Relaxed point defects in In4Ga2O9 (C2/c)

Each is one defect in a periodic cell, named by the atoms that it adds and removes. Nearby atoms may have rearranged, and its site needn't be the most stable one. Unless it was free, the lattice is the bulk crystal's, which may come from another functional.

O in place of one In atom (Ga12In23O55, charge -4, atomic moments summing to 0.9 μB), loosely relaxed in r2SCAN:
90
Lattice="5.0612 -8.7652 0.0008 5.0612 8.7652 0.0008 -3.3719 0 12.2764" pbc="T T T"
In 7.534 -4.407 0.039
In 2.502 -1.452 0.015
In 5.901 -1.44 0.036
In 4.159 1.41 0.047
In 7.658 1.44 0.027
In 4.224 -4.48 0.064
In 4.208 7.317 0.094
O 4.192 -2.455 1.005
O 4.201 3.399 1.005
O 7.543 -2.454 1.131
O 9.058 0.362 1.093
O 5.887 0.45 1.127
O 7.569 3.409 1.143
O 5.928 6.26 1.149
O 5.905 -5.073 1.217
O 2.783 0.284 1.203
In 4.24 -8.272 3.09
Ga 2.503 -5.385 3.11
Ga 5.894 -5.363 3.091
Ga 0.808 -2.489 3.089
In 4.199 -2.476 3.074
Ga 7.569 -2.44 3.093
O 5.996 -1.413 3.113
Ga 2.542 0.461 3.06
Ga 5.897 0.459 3.095
O 0.997 1.528 3.059
In 4.203 3.383 3.096
O 6.002 4.402 3.134
O 4.198 7.137 3.101
O 4.172 -4.561 3.176
O 4.235 1.319 3.191
O 7.443 1.515 3.189
O 2.378 -1.441 3.282
O 2.429 4.449 3.253
O 2.483 -5.369 5.132
O 0.729 -2.512 5.053
O 5.881 0.429 5.136
O 2.496 0.515 5.101
O 0.793 3.355 5.113
O 2.476 6.359 5.109
O 4.236 -2.476 5.177
O -0.856 0.469 5.176
O 4.187 3.36 5.199
In 2.465 -1.467 5.982
In 7.538 1.464 6.148
In 2.465 4.373 6.105
In 4.18 7.246 6.15
In 4.178 -4.409 6.245
In 4.194 1.403 6.205
In 5.838 4.35 6.195
In 5.872 -1.501 6.274
In 0.806 1.42 6.28
O 2.405 -3.341 7.05
O 0.831 -0.625 7.118
O 4.159 -6.341 7.184
O 5.913 -3.482 7.213
O 4.147 -0.53 7.189
O 7.576 -0.483 7.184
O 2.499 2.434 7.176
O 5.868 2.39 7.221
O 4.138 5.338 7.181
O 4.065 -4.31 8.91
O 0.614 1.21 8.921
O 0.646 -4.455 9.076
O 5.725 -1.603 9.117
O 2.516 -7.121 9.207
In 2.359 -3.33 9.188
O -0.745 -1.561 9.17
O 2.493 -1.282 9.212
Ga 0.796 -0.551 9.184
Ga 4.199 -0.519 9.232
O 4.277 1.352 9.151
Ga -0.819 2.513 9.216
Ga 4.181 5.359 9.237
In 2.407 2.409 9.295
Ga 5.857 2.42 9.278
O 2.552 4.587 9.268
Ga 0.737 5.214 9.344
In 2.481 8.299 9.289
O 0.709 3.345 10.092
O 0.61 -6.199 11.146
O 0.835 -0.48 11.196
O 4.186 -0.525 11.207
O -0.85 2.443 11.238
O -0.821 -3.425 11.254
O 2.496 -3.39 11.286
O -2.555 -0.765 11.278
O 0.761 5.47 11.333
O 2.606 2.32 11.405
In 2.527 4.38 12.211

Ga in place of one O atom (Ga13In24O53, charge +1), loosely relaxed in r2SCAN:
90
Lattice="5.0612 -8.7652 0.0008 5.0612 8.7652 0.0008 -3.3719 0 12.2764" pbc="T T T"
In 2.523 -1.48 0.019
In 5.914 4.407 0.043
In 4.212 7.302 0.03
In 4.201 1.462 0.092
In 7.598 1.484 0.086
O 5.905 -5.585 0.691
O 4.447 -8.065 0.922
O 4.235 -2.438 0.961
O 7.583 -2.414 1.041
O 4.179 3.424 1.016
O 5.905 0.49 1.092
O 7.622 3.429 1.096
O 5.915 6.35 1.068
O 2.38 0.653 1.21
Ga 0.934 1.719 1.897
O 2.484 -1.491 3.043
O 2.354 4.485 3.041
O 4.209 7.055 3.048
Ga 2.581 -5.388 3.097
O 4.304 -4.592 3.071
Ga 0.864 -2.478 3.07
In 4.298 -2.517 3.056
Ga 7.577 -2.442 3.087
O 6.045 -1.38 3.116
Ga 5.942 0.489 3.091
O 4.238 1.288 3.082
O 7.547 1.473 3.089
In 4.179 3.413 3.109
O 6.047 4.406 3.08
In 4.294 -8.415 3.207
Ga 2.649 0.332 3.235
Ga 5.969 -5.348 3.509
O 2.563 -5.349 5.083
O 0.849 -2.429 5.061
O 2.445 0.523 5.092
O 5.877 0.502 5.094
O 2.531 6.306 5.12
O 4.224 -2.468 5.159
O 4.183 3.402 5.194
O -0.794 0.496 5.282
O 0.833 3.376 5.338
In 2.52 -1.463 6.118
In 5.895 -1.466 6.108
In 7.565 1.485 6.086
In 5.907 4.389 6.094
In 4.227 1.435 6.202
In 4.236 7.255 6.165
In 4.205 -4.377 6.271
In 2.541 4.431 6.293
In 0.823 1.422 6.411
O 2.497 -3.392 7.137
O 7.568 -0.472 7.099
O 0.883 -0.575 7.244
O 4.176 -0.515 7.196
O 2.558 2.427 7.186
O 5.935 2.449 7.178
O 4.248 5.367 7.226
O 4.125 -6.329 7.255
O 5.901 -3.368 7.251
O 0.739 1.375 9.07
O 4.319 1.374 9.101
Ga 5.831 2.482 9.097
In 2.514 8.205 9.136
O 0.719 -4.414 9.182
O 4.331 -4.426 9.183
In 2.521 -3.375 9.218
O -0.706 -1.53 9.226
Ga 0.84 -0.486 9.243
Ga 4.206 -0.475 9.217
Ga -0.809 2.459 9.17
O 2.53 4.538 9.193
Ga 0.838 5.371 9.245
Ga 4.218 5.367 9.234
O 2.495 -7.16 9.322
O 5.74 -1.526 9.256
In 2.541 2.443 9.286
O 2.525 -1.286 9.369
O 0.629 -6.252 11.068
O -0.704 2.426 11.116
O -0.869 -3.405 11.222
O -2.499 -0.553 11.241
O 0.862 5.36 11.234
O 2.53 -3.421 11.306
O 0.77 -0.418 11.288
O 4.265 -0.42 11.272
O 2.521 2.437 11.356
In 2.454 -7.229 11.521
In 0.801 -4.399 12.227
In 2.556 -1.414 12.246
In 4.235 -4.364 12.258

Ga in place of one O atom (Ga13In24O53, charge +3), loosely relaxed in r2SCAN:
90
Lattice="5.0612 -8.7652 0.0008 5.0612 8.7652 0.0008 -3.3719 0 12.2764" pbc="T T T"
In 7.578 -4.38 0.009
In 4.204 -4.415 0.066
In 2.552 -1.478 0.053
In 0.87 1.481 0.111
In 4.219 7.266 0.109
O 9.187 0.55 0.94
O 4.245 -2.462 1.023
O 2.598 0.526 1.03
O 4.438 3.226 1.004
O 5.918 -5.347 1.089
O 7.574 -2.455 1.074
O 7.407 3.243 1.054
O 5.921 6.305 1.064
Ga 6.067 1.8 1.357
O 6.037 -1.285 2.902
In 4.147 -8.232 3.027
O 4.171 -4.559 2.986
O 2.427 -1.376 3.039
Ga 2.574 0.498 3.024
O 4.37 1.28 3.02
O 0.965 1.507 3.035
O 7.211 1.546 3.028
O 4.215 7.198 3.002
Ga 5.897 -5.366 3.067
Ga 0.849 -2.401 3.071
In 4.237 -2.44 3.102
Ga 7.587 -2.403 3.082
In 4.202 3.448 3.103
O 2.405 4.472 3.056
O 6.034 4.483 3.143
Ga 2.509 -5.312 3.266
Ga 5.865 0.366 3.637
O 2.589 0.523 5.019
O 0.82 3.437 5.026
O 2.474 6.395 5.046
O 0.829 -2.388 5.069
O -0.939 0.547 5.106
O 2.54 -5.4 5.17
O 4.275 -2.398 5.181
O 4.215 3.402 5.167
O 5.922 0.451 5.411
In 0.836 1.469 5.993
In 2.508 -1.415 6.105
In 2.509 4.444 6.056
In 4.213 7.31 6.096
In 4.242 -4.388 6.177
In 0.822 -4.34 6.17
In 4.181 1.476 6.218
In 2.56 -7.262 6.397
In 5.899 -1.506 6.405
O 2.533 -3.381 7.107
O 2.473 2.456 7.086
O 4.327 -6.318 7.211
O 5.938 -3.479 7.227
O 7.658 -0.522 7.195
O 0.835 -0.418 7.154
O 4.136 -0.446 7.239
O 5.841 2.476 7.223
O 4.172 5.389 7.175
O 2.544 -7.154 9.044
O 0.703 -4.422 9.148
O 5.781 -1.536 9.092
Ga 0.844 -0.499 9.118
In 2.508 2.474 9.112
O 4.342 -4.436 9.19
In 2.52 -3.405 9.207
O 2.503 -1.318 9.213
Ga 4.193 -0.526 9.174
Ga -0.847 2.464 9.168
Ga 5.94 2.487 9.161
Ga 0.84 5.359 9.237
Ga 4.223 5.382 9.174
O -0.692 -1.526 9.26
O 2.54 4.572 9.318
In 2.55 8.275 9.28
O 0.689 1.367 9.404
O 4.373 1.383 9.367
O 1.009 -6.243 11.157
O -0.774 -3.421 11.249
O 4.222 -0.624 11.192
O 2.544 2.444 11.181
O -0.951 2.507 11.185
O 0.801 5.361 11.249
O 2.525 -3.456 11.292
O 0.906 -0.572 11.262
O -2.538 -0.471 11.349
In 4.408 1.411 11.711
In 0.701 1.422 11.86
In 2.561 4.461 12.128
In 2.55 -1.543 12.242

Ga in place of one O atom (Ga13In24O53, charge +5), loosely relaxed in r2SCAN:
90
Lattice="5.0612 -8.7652 0.0008 5.0612 8.7652 0.0008 -3.3719 0 12.2764" pbc="T T T"
In 5.919 -1.415 0.035
In 5.904 4.41 0.029
In 2.518 -1.432 0.056
In 4.224 1.451 0.071
O 5.686 -5.46 0.349
O 7.98 3.283 0.594
O 4.211 -2.495 0.938
O 9.34 0.87 0.902
O 2.485 0.551 1.04
O 4.192 3.45 0.991
O 5.876 6.331 1.033
O 7.594 -2.467 1.057
O 5.909 0.499 1.074
Ga 4.456 -6.101 1.549
O 6.141 4.398 2.85
O 0.805 1.758 2.886
O 4.268 -4.782 2.953
In 4.214 -2.464 3.017
Ga 0.869 -2.447 3.008
O 2.416 -1.361 2.979
Ga 2.486 0.533 3.013
Ga 5.897 0.508 3.03
O 7.531 1.601 2.981
O 2.255 4.402 2.95
O 4.205 7.124 2.979
In 4.207 -8.384 3.141
Ga 7.56 -2.467 3.063
O 6.02 -1.387 3.073
O 4.194 1.342 3.057
In 4.188 3.452 3.052
Ga 2.487 -5.366 3.433
Ga 5.974 -5.33 3.7
O 0.838 -2.461 4.965
O 5.93 0.533 4.996
O 2.387 0.563 4.976
O 4.191 -2.529 5.1
O 4.183 3.486 5.118
O 2.56 6.271 5.07
O 2.572 -5.311 5.24
O -0.802 0.511 5.189
O 0.811 3.399 5.476
In 4.179 1.445 5.937
In 5.896 -1.45 6.028
In 2.508 -1.404 6.018
In 7.574 1.439 6.103
In 5.877 4.437 6.082
In 4.238 7.273 6.113
In 0.82 1.403 6.438
In 2.563 4.449 6.404
In 4.204 -4.352 6.475
O 2.431 -3.328 7.119
O 7.561 -0.478 7.093
O 4.224 -0.403 7.125
O 5.875 2.451 7.093
O 5.909 -3.265 7.222
O 0.861 -0.591 7.178
O 2.651 2.38 7.16
O 4.33 5.373 7.247
O 4.05 -6.398 7.297
Ga 5.909 2.466 8.906
O 4.324 -4.413 9.025
O 0.735 1.403 9.012
O 2.521 4.533 9.023
Ga 4.245 -0.422 9.128
In 2.553 -3.277 9.151
O -0.718 -1.487 9.189
O 2.56 -1.183 9.224
Ga 0.843 -0.462 9.231
In 2.559 2.441 9.234
Ga -0.838 2.467 9.213
Ga 0.839 5.396 9.211
Ga 4.179 5.409 9.188
In 2.507 8.275 9.153
O 5.749 -1.494 9.267
O 0.72 -4.52 9.511
O 4.479 1.464 9.548
O 2.416 -7.086 9.565
O -1.02 -3.297 11.147
O -0.641 2.485 11.129
O 2.653 -3.254 11.198
O 0.821 -0.448 11.243
O 0.855 5.301 11.158
O -2.559 -0.583 11.26
O 4.246 -0.542 11.257
O 2.476 2.48 11.306
In 0.81 -4.122 11.76
In -2.294 1.371 11.884
In 4.089 1.352 12.1
In 4.236 -4.357 12.229
In 0.815 7.194 12.193

Ga in place of one O atom (Ga13In24O53, charge -1), loosely relaxed in r2SCAN:
90
Lattice="5.0612 -8.7652 0.0008 5.0612 8.7652 0.0008 -3.3719 0 12.2764" pbc="T T T"
In 4.215 1.406 0.049
In 5.879 4.382 0.077
O 5.862 -5.336 0.93
O 4.277 -2.395 0.945
O 9.291 0.484 0.888
O 7.627 -2.385 1.004
O 2.542 0.404 0.955
O 5.988 0.477 1.024
O 4.147 3.372 1.002
O 7.566 3.408 1.071
O 5.902 6.308 1.064
O 4.008 -4.339 3.043
O 4.368 1.094 3.012
O 2.272 4.674 3.045
In 4.352 -8.209 3.052
Ga 2.41 -5.336 3.07
Ga 5.691 -4.982 3.08
Ga 0.803 -2.539 3.062
In 4.337 -2.339 3.056
Ga 7.677 -2.33 3.05
O 2.446 -1.614 3.073
O 6.13 -1.339 3.086
Ga 2.751 0.173 3.062
Ga 6.058 0.497 3.069
O 7.548 1.549 3.1
Ga 1.352 1.783 3.108
In 3.862 3.204 3.094
O 5.818 4.337 3.063
O 4.266 7.213 3.092
O 2.51 -5.334 5.068
O 0.847 -2.471 5.067
O 5.941 0.496 5.115
O 2.559 6.353 5.123
O 4.274 -2.411 5.167
O 2.558 0.427 5.193
O -0.823 0.494 5.237
O 0.799 3.449 5.209
O 4.154 3.364 5.179
In 2.524 -7.271 6.105
In -0.818 -1.491 6.116
In 5.869 4.362 6.091
In 4.213 -4.384 6.187
In 2.53 -1.467 6.164
In 5.936 -1.452 6.164
In 4.235 1.412 6.191
In 2.497 4.421 6.192
In 0.812 1.442 6.317
O 2.51 -3.421 7.114
O 7.608 -0.471 7.145
O 4.139 -6.309 7.247
O 5.895 -3.379 7.246
O 0.836 -0.558 7.228
O 4.254 -0.511 7.228
O 2.522 2.43 7.163
O 5.92 2.444 7.204
O 4.227 5.351 7.207
O 0.696 1.375 9.101
O 4.343 -4.452 9.218
O 0.713 -4.449 9.208
In 2.529 -3.408 9.193
O 5.787 -1.54 9.249
O 2.543 -1.319 9.184
Ga 0.85 -0.507 9.212
Ga 4.23 -0.486 9.199
O 4.329 1.396 9.159
Ga -0.862 2.438 9.224
In 2.512 2.432 9.245
Ga 5.886 2.442 9.181
O 2.529 4.525 9.183
Ga 4.212 5.344 9.202
Ga 0.845 5.358 9.232
In 2.539 8.267 9.189
O 2.508 -7.159 9.31
O -0.709 -1.556 9.262
O 0.784 -6.307 11.172
O -0.871 -3.441 11.219
O 0.882 -0.465 11.176
O 4.226 -0.467 11.161
O -0.804 2.421 11.193
O 0.858 5.327 11.221
O 2.535 -3.39 11.26
O -2.52 -0.53 11.257
O 2.505 2.438 11.31
In 2.531 -7.285 12.12
In 0.808 -4.393 12.238
In -0.826 -1.496 12.216
In 5.904 -1.481 12.237
In 2.583 -1.419 12.214
In 4.206 -4.373 12.267
In 4.232 1.465 12.26

Ga in place of one O atom (Ga13In24O53, charge -3), loosely relaxed in r2SCAN:
90
Lattice="5.0612 -8.7652 0.0008 5.0612 8.7652 0.0008 -3.3719 0 12.2764" pbc="T T T"
In 4.213 -4.371 0.008
In 2.585 -1.425 0.005
In 6.001 -1.429 0.043
In 5.962 4.456 0.009
In 4.26 7.262 0.038
In 0.902 1.493 0.091
O 4.229 -2.424 1.002
O 9.391 0.437 0.955
O 4.183 3.653 0.988
O 5.909 -5.327 1.093
O 7.657 -2.483 1.115
O 2.511 0.486 1.124
O 7.63 3.614 1.098
O 5.94 6.356 1.078
Ga 6.155 0.864 1.262
In 4.117 -8.271 3.026
Ga 2.514 -5.345 3.023
O 7.358 1.555 2.982
In 4.241 3.323 3.026
Ga 5.911 -5.376 3.092
In 4.15 -2.497 3.091
Ga 7.614 -2.515 3.105
Ga 0.818 -2.447 3.088
O 2.376 -1.416 3.086
Ga 2.435 0.451 3.102
O 0.899 1.522 3.079
O 6.008 4.452 3.124
O 4.2 7.15 3.139
O 4.221 -4.57 3.194
O 2.429 4.389 3.154
O 6.001 -1.64 3.334
Ga 5.752 0.248 3.408
O 4.068 1.285 3.503
O 2.496 -5.423 5.086
O 0.842 -2.45 5.091
O 2.363 0.388 5.116
O -0.915 0.498 5.135
O 0.852 3.375 5.087
O 4.226 3.433 5.145
O 4.16 -2.414 5.213
O 5.938 0.406 5.229
O 2.561 6.296 5.154
In 4.156 1.42 5.972
In 4.206 -4.427 6.05
In 0.787 1.441 6.121
In 2.527 4.394 6.13
In 5.896 4.364 6.123
In 4.231 7.272 6.118
In 2.516 -7.285 6.246
In 2.471 -1.462 6.206
In 5.899 -1.536 6.272
O 2.52 -3.456 7.127
O 7.627 -0.496 7.134
O 2.541 2.4 7.055
O 4.23 -6.303 7.197
O 5.851 -3.509 7.164
O 0.792 -0.481 7.22
O 4.175 -0.415 7.176
O 5.83 2.394 7.187
O 4.267 5.355 7.193
O 5.83 -1.55 8.922
O 2.55 4.605 9.043
O 2.554 -7.154 9.093
O 2.525 -1.311 9.125
Ga 4.243 -0.53 9.122
In 2.532 2.494 9.097
Ga 5.937 2.451 9.134
O 0.723 -4.456 9.188
In 2.53 -3.4 9.213
O -0.696 -1.525 9.201
Ga 0.846 -0.469 9.22
O 0.719 1.411 9.192
Ga -0.835 2.456 9.189
Ga 0.857 5.361 9.192
Ga 4.238 5.38 9.181
In 2.56 8.275 9.214
O 4.347 -4.443 9.253
O 4.366 1.383 9.366
O 4.388 -0.725 11.024
O 1.003 -6.272 11.148
O 2.504 2.694 11.108
O 0.883 5.42 11.148
O -0.815 -3.368 11.176
O 0.866 -0.474 11.189
O -0.874 2.455 11.204
O 2.536 -3.371 11.304
O -2.476 -0.473 11.278
In 4.361 1.409 11.759
In 4.22 -4.327 12.235
In 0.817 1.585 12.194

Ga in place of one O atom (Ga13In24O53, charge +2, atomic moments summing to 0.7 μB), loosely relaxed in r2SCAN:
90
Lattice="5.0612 -8.7652 0.0008 5.0612 8.7652 0.0008 -3.3719 0 12.2764" pbc="T T T"
In 2.516 -1.482 0.008
In 5.914 4.402 0.034
In 4.215 7.285 0.025
In 4.209 1.461 0.099
In 7.597 1.484 0.087
O 5.916 -5.591 0.705
O 4.455 -8.057 1.01
O 4.23 -2.434 0.954
O 4.185 3.42 1.022
O 7.583 -2.419 1.051
O 5.913 0.475 1.092
O 7.616 3.423 1.094
O 5.915 6.35 1.068
O 2.366 0.659 1.213
Ga 0.923 1.717 1.882
O 4.294 -4.578 3.048
In 4.286 -2.504 3.047
O 2.475 -1.473 3.047
O 2.342 4.457 3.039
O 4.206 7.076 3.038
Ga 2.569 -5.377 3.095
Ga 0.861 -2.47 3.068
Ga 7.581 -2.461 3.081
O 6.05 -1.39 3.142
Ga 5.931 0.479 3.094
O 4.242 1.291 3.054
O 7.515 1.488 3.094
In 4.19 3.411 3.115
O 6.041 4.418 3.083
In 4.215 -8.401 3.205
Ga 2.667 0.341 3.244
Ga 5.932 -5.329 3.523
O 2.568 -5.348 5.076
O 0.848 -2.423 5.053
O 2.456 0.52 5.087
O 5.875 0.508 5.097
O 2.55 6.297 5.106
O 4.223 -2.472 5.153
O 4.191 3.399 5.19
O -0.787 0.497 5.263
O 0.831 3.375 5.333
In 2.52 -1.466 6.118
In 5.903 -1.472 6.083
In 7.567 1.493 6.091
In 5.911 4.392 6.082
In -0.819 -1.514 6.168
In 4.23 1.436 6.229
In 4.206 -4.37 6.29
In 2.55 4.429 6.301
In 0.827 1.418 6.414
O 2.49 -3.391 7.138
O 7.574 -0.474 7.091
O 4.131 -6.333 7.247
O 5.912 -3.363 7.24
O 0.882 -0.573 7.242
O 4.175 -0.522 7.194
O 2.557 2.427 7.181
O 5.939 2.458 7.185
O 4.257 5.364 7.227
O 0.74 1.375 9.06
O 4.32 1.374 9.095
Ga 5.835 2.477 9.104
In 2.513 8.207 9.133
O 0.718 -4.424 9.211
O 4.333 -4.423 9.154
In 2.517 -3.38 9.218
O -0.709 -1.53 9.228
Ga 0.839 -0.485 9.244
Ga 4.208 -0.477 9.211
Ga -0.802 2.462 9.164
O 2.53 4.537 9.185
Ga 0.84 5.37 9.243
Ga 4.219 5.363 9.234
O 2.503 -7.159 9.314
O 5.741 -1.527 9.258
In 2.538 2.441 9.285
O 2.528 -1.287 9.393
O 0.644 -6.279 11.088
O -0.691 2.438 11.108
O -0.876 -3.408 11.221
O -2.516 -0.537 11.249
O 0.861 5.354 11.229
O 2.538 -3.429 11.312
O 0.76 -0.414 11.289
O 4.288 -0.419 11.289
O 2.524 2.431 11.351
In 2.481 -7.221 11.51
In 0.796 -4.398 12.221
In 2.555 -1.417 12.227
In -0.819 4.4 12.267

Ga in place of one O atom (Ga13In24O53, charge +4, atomic moments summing to 0.7 μB), loosely relaxed in r2SCAN:
90
Lattice="5.0612 -8.7652 0.0008 5.0612 8.7652 0.0008 -3.3719 0 12.2764" pbc="T T T"
In 2.52 -1.428 0.047
In 5.916 -1.413 0.026
In 4.223 1.455 0.069
In 5.913 4.41 0.059
O 5.678 -5.46 0.356
O 7.977 3.286 0.62
O 4.212 -2.49 0.927
O 9.344 0.862 0.889
O 2.484 0.556 1.033
O 4.19 3.447 0.994
O 5.879 6.348 1.036
O 7.593 -2.451 1.055
O 5.91 0.502 1.071
Ga 4.461 -6.11 1.561
O 6.136 4.403 2.836
O 0.812 1.761 2.891
O 2.245 4.404 2.925
O 4.273 -4.774 2.961
In 4.211 -2.468 3.018
Ga 0.871 -2.442 3.009
O 2.417 -1.355 2.987
Ga 2.477 0.54 3.011
Ga 5.896 0.509 3.028
O 7.531 1.598 2.987
O 4.202 7.112 2.995
In 4.205 -8.391 3.141
Ga 7.556 -2.466 3.062
O 6.015 -1.386 3.091
O 4.189 1.344 3.073
In 4.184 3.455 3.059
Ga 2.484 -5.364 3.415
Ga 5.979 -5.324 3.708
O 0.841 -2.467 4.967
O 5.932 0.538 4.996
O 2.386 0.563 4.983
O 4.19 -2.532 5.108
O 4.177 3.486 5.124
O 2.556 6.256 5.069
O 2.565 -5.313 5.224
O -0.8 0.509 5.189
O 0.817 3.398 5.48
In 4.178 1.44 5.935
In 5.894 -1.45 6.017
In 2.513 -1.406 6.016
In 7.574 1.44 6.093
In 5.88 4.43 6.082
In 4.237 7.272 6.106
In 0.82 1.399 6.442
In 2.563 4.444 6.421
In 4.202 -4.352 6.474
O 2.427 -3.33 7.121
O 7.563 -0.481 7.085
O 4.228 -0.404 7.137
O 5.873 2.447 7.1
O 5.909 -3.257 7.223
O 0.861 -0.6 7.177
O 2.66 2.371 7.169
O 4.338 5.375 7.249
O 4.04 -6.401 7.292
Ga 5.908 2.466 8.908
O 4.328 -4.415 9.001
O 0.734 1.404 8.988
O 2.522 4.533 9.001
Ga 4.248 -0.426 9.14
In 2.509 8.278 9.144
In 2.552 -3.278 9.153
O -0.719 -1.49 9.188
O 2.56 -1.183 9.223
Ga 0.842 -0.465 9.219
In 2.56 2.439 9.239
Ga -0.841 2.466 9.208
Ga 0.84 5.397 9.215
Ga 4.183 5.409 9.191
O 5.754 -1.495 9.275
O 0.72 -4.522 9.512
O 2.418 -7.083 9.562
O 4.485 1.467 9.567
O -1.022 -3.305 11.146
O -0.64 2.49 11.119
O 2.654 -3.26 11.199
O 0.822 -0.44 11.228
O 0.858 5.297 11.161
O -2.552 -0.583 11.252
O 4.239 -0.543 11.254
O 2.477 2.484 11.307
In 0.807 -4.129 11.767
In -2.302 1.376 11.873
In 4.1 1.36 12.091
In 4.231 -4.357 12.247
In 0.817 7.204 12.192

In in place of one O atom (Ga12In25O53, charge +1), loosely relaxed in r2SCAN:
90
Lattice="5.0612 -8.7652 0.0008 5.0612 8.7652 0.0008 -3.3719 0 12.2764" pbc="T T T"
In 2.528 -1.464 0.007
In 4.213 1.447 0.053
In 7.576 1.477 0.058
In 5.907 4.412 0.078
O 5.886 -5.53 0.609
O 9.401 0.604 0.861
O 4.233 -2.448 0.951
O 7.59 -2.386 1.016
O 4.157 3.413 1.015
O 2.548 0.501 1.126
O 5.906 0.488 1.087
O 7.624 3.428 1.094
O 5.903 6.361 1.066
In 1.052 1.71 2.003
In 4.307 -2.541 3.043
O 2.358 4.533 3.002
Ga 2.58 -5.38 3.092
O 4.321 -4.61 3.068
Ga 0.857 -2.484 3.056
Ga 7.57 -2.414 3.05
O 2.493 -1.528 3.067
O 6.034 -1.37 3.122
Ga 5.936 0.498 3.08
O 4.247 1.298 3.099
O 7.52 1.489 3.103
In 4.155 3.421 3.113
O 6.033 4.4 3.061
O 4.205 7.04 3.088
In 4.22 -8.438 3.169
Ga 2.737 0.262 3.299
Ga 6.001 -5.242 3.618
O 2.565 -5.334 5.071
O 0.856 -2.431 5.05
O 2.474 0.497 5.129
O 5.871 0.512 5.091
O 2.522 6.296 5.117
O 4.223 -2.48 5.153
O 4.166 3.411 5.196
O -0.789 0.509 5.256
O 0.833 3.417 5.419
In 2.517 -1.474 6.142
In 5.899 -1.462 6.082
In 7.566 1.495 6.06
In 5.901 4.393 6.068
In 4.234 7.259 6.126
In 4.23 1.442 6.221
In 4.195 -4.364 6.315
In 0.815 1.417 6.422
In 2.549 4.448 6.363
O 2.479 -3.401 7.134
O 7.574 -0.461 7.075
O 0.859 -0.576 7.229
O 4.2 -0.525 7.181
O 2.553 2.418 7.185
O 5.94 2.468 7.163
O 4.27 5.383 7.223
O 4.109 -6.338 7.251
O 5.895 -3.33 7.266
O 0.734 1.374 9.05
O 4.312 1.377 9.051
Ga 5.819 2.487 9.081
O 2.533 4.534 9.138
In 2.52 8.219 9.114
O 0.712 -4.412 9.198
O 4.332 -4.429 9.154
In 2.515 -3.378 9.209
O -0.711 -1.528 9.225
Ga 0.841 -0.494 9.235
Ga 4.206 -0.478 9.187
Ga -0.82 2.454 9.168
Ga 0.84 5.377 9.244
Ga 4.216 5.374 9.233
O 2.478 -7.151 9.309
O 5.753 -1.517 9.283
O 2.526 -1.295 9.273
In 2.536 2.438 9.283
O 0.592 -6.257 11.046
O -0.713 2.415 11.104
O -0.897 -3.4 11.218
O -2.491 -0.543 11.215
O 0.81 -0.44 11.24
O 4.214 -0.422 11.211
O 0.867 5.347 11.221
O 2.533 -3.391 11.283
O 2.512 2.455 11.347
In 2.418 -7.225 11.504
In 0.785 -4.389 12.187
In 4.231 -4.35 12.239
In 2.549 -1.411 12.231
In 5.891 -1.447 12.241

In in place of one O atom (Ga12In25O53, charge +3), loosely relaxed in r2SCAN:
90
Lattice="5.0612 -8.7652 0.0008 5.0612 8.7652 0.0008 -3.3719 0 12.2764" pbc="T T T"
In 7.579 -4.362 0.004
In 2.547 -1.486 0.041
In 4.202 -4.399 0.078
In 4.221 7.267 0.123
In 0.866 1.492 0.156
O 4.253 -2.432 1.018
O 2.619 0.535 1.026
O 9.189 0.556 0.951
O 4.307 3.245 0.964
O 7.467 3.216 1.047
O 5.921 -5.327 1.095
O 7.565 -2.438 1.073
O 5.926 6.299 1.067
In 5.952 1.458 1.339
O 6.045 -1.27 2.942
In 4.178 -8.248 3.049
O 4.172 -4.544 2.995
O 2.428 -1.375 3.044
Ga 2.586 0.492 3.023
O 0.982 1.513 3.003
O 4.225 7.188 2.989
Ga 5.896 -5.353 3.063
Ga 0.858 -2.418 3.065
In 4.24 -2.431 3.102
Ga 7.592 -2.401 3.083
O 4.42 1.248 3.059
O 7.263 1.488 3.115
In 4.194 3.45 3.077
O 2.404 4.483 3.084
O 6.03 4.457 3.096
Ga 2.512 -5.344 3.202
Ga 5.914 0.331 3.775
O 2.594 0.534 5.013
O 0.82 3.425 5.016
O 2.537 -5.399 5.143
O 0.833 -2.401 5.054
O -0.915 0.538 5.128
O 4.209 3.391 5.145
O 2.472 6.412 5.053
O 4.291 -2.374 5.183
O 5.922 0.452 5.517
In 0.841 1.47 6.006
In 2.51 4.446 6.036
In 4.235 -4.38 6.14
In 0.827 -4.341 6.148
In 2.511 -1.413 6.091
In 4.219 7.302 6.106
In 4.168 1.492 6.246
In 2.571 -7.249 6.43
In 5.9 -1.516 6.481
O 2.537 -3.371 7.1
O 2.466 2.462 7.096
O 4.337 -6.29 7.206
O 5.939 -3.509 7.224
O 7.686 -0.527 7.207
O 0.846 -0.424 7.163
O 5.827 2.511 7.223
O 4.172 5.378 7.166
O 4.103 -0.432 7.258
O 2.534 -7.15 8.973
O 5.788 -1.535 9.024
Ga 0.836 -0.507 9.117
Ga -0.873 2.497 9.144
In 2.507 2.476 9.123
O 0.711 -4.4 9.155
O 4.336 -4.411 9.203
In 2.52 -3.381 9.204
O -0.704 -1.536 9.249
Ga 4.196 -0.517 9.183
Ga 5.947 2.514 9.153
Ga 0.848 5.356 9.24
Ga 4.22 5.377 9.178
O 2.507 -1.301 9.254
O 2.542 4.56 9.317
In 2.554 8.283 9.29
O 0.666 1.384 9.391
O 4.381 1.407 9.367
O 1.051 -6.228 11.137
O -1.029 2.523 11.143
O 0.859 -0.571 11.216
O 4.269 -0.601 11.17
O 2.533 2.415 11.2
O 0.821 5.375 11.243
O -0.793 -3.434 11.256
O 2.522 -3.425 11.298
O -2.54 -0.453 11.352
In 0.614 1.438 11.739
In 4.462 1.448 11.689
In 2.549 -1.493 12.214
In 2.559 4.425 12.182
